Crystal record: Fr2NaGaCl3F3 (Fmm2)

Fr2NaGaCl3F3 was modelled from Fr2NaInF6 (Fm-3m; itself a constructed crystal) by replacing In by Ga, then replacing 50% of the F by Cl in an ordered pattern.

How was it computed?
r2SCAN: meta-GGA DFT (our DFT code), gave the structure
HSE06: hybrid DFT (our DFT code), at the r2SCAN geometry
PBEsol: plane-wave DFT (our DFT code), relaxed for itself

Computing times, on virtual CPUs of a shared AMD EPYC server
Method | k-points | One run
r2SCAN (our DFT code) | 5×5×5 | 87 s on 1 CPU
PBEsol (our DFT code) | 5×5×5 | 69 s on 1 CPU
r2SCAN+D3(BJ)-ATM (our DFT code) | 5×5×5 | 74 s on 1 CPU
r2SCANh (VASP) | 3×3×3 | not given
HSE06 (our DFT code) | 3×3×3 | 64 s on 2 CPUs
One run is the wall time to compute the 10-atom cell from scratch, at fixed geometry with those k-points, plus any analysis of its bands, orbitals and charges, which differs between methods.

Where are the atoms?
{"space_group": "Fmm2 (No. 42)", "abc_angstrom": [10.166, 10.3, 9.442], "angles": [90, 90, 90], "sites": [["F", "4a", 0, 0, 0.7192], ["Cl", "4a", 0, 0, 0.2594], ["F", "8c", 0, 0.3202, 0.0153], ["Cl", "8d", 0.2602, 0, 0.0065], ["Na", "4a", 0, 0, 0.9585], ["Ga", "4a", 0, 0, 0.5171], ["Fr", "8b", 0.25, 0.25, 0.2511]]}

What is known of its stability?
At 0 K, r2SCAN finds a vibration that is very soft or unstable.

What does the calculation predict?
Property | Method and value
Band gap (eV) | r2SCAN gives 4.22, HSE06 gives 5.01, PBEsol gives 3.55
Formation energy (eV/atom) | r2SCAN gives −2.396, PBEsol gives −2.173
Volume per atom (Å³) | r2SCAN gives 24.72, PBEsol gives 23.99
Harmonic-mean electron mass (m_e) | r2SCAN gives 0.467, PBEsol gives 0.451
Harmonic-mean hole mass (m_e) | r2SCAN gives 1.29, PBEsol gives 1.22
Mean electronic permittivity | r2SCAN gives 2.53, PBEsol gives 2.73

In r2SCAN the gap is direct; the valence edge is mainly Cl p.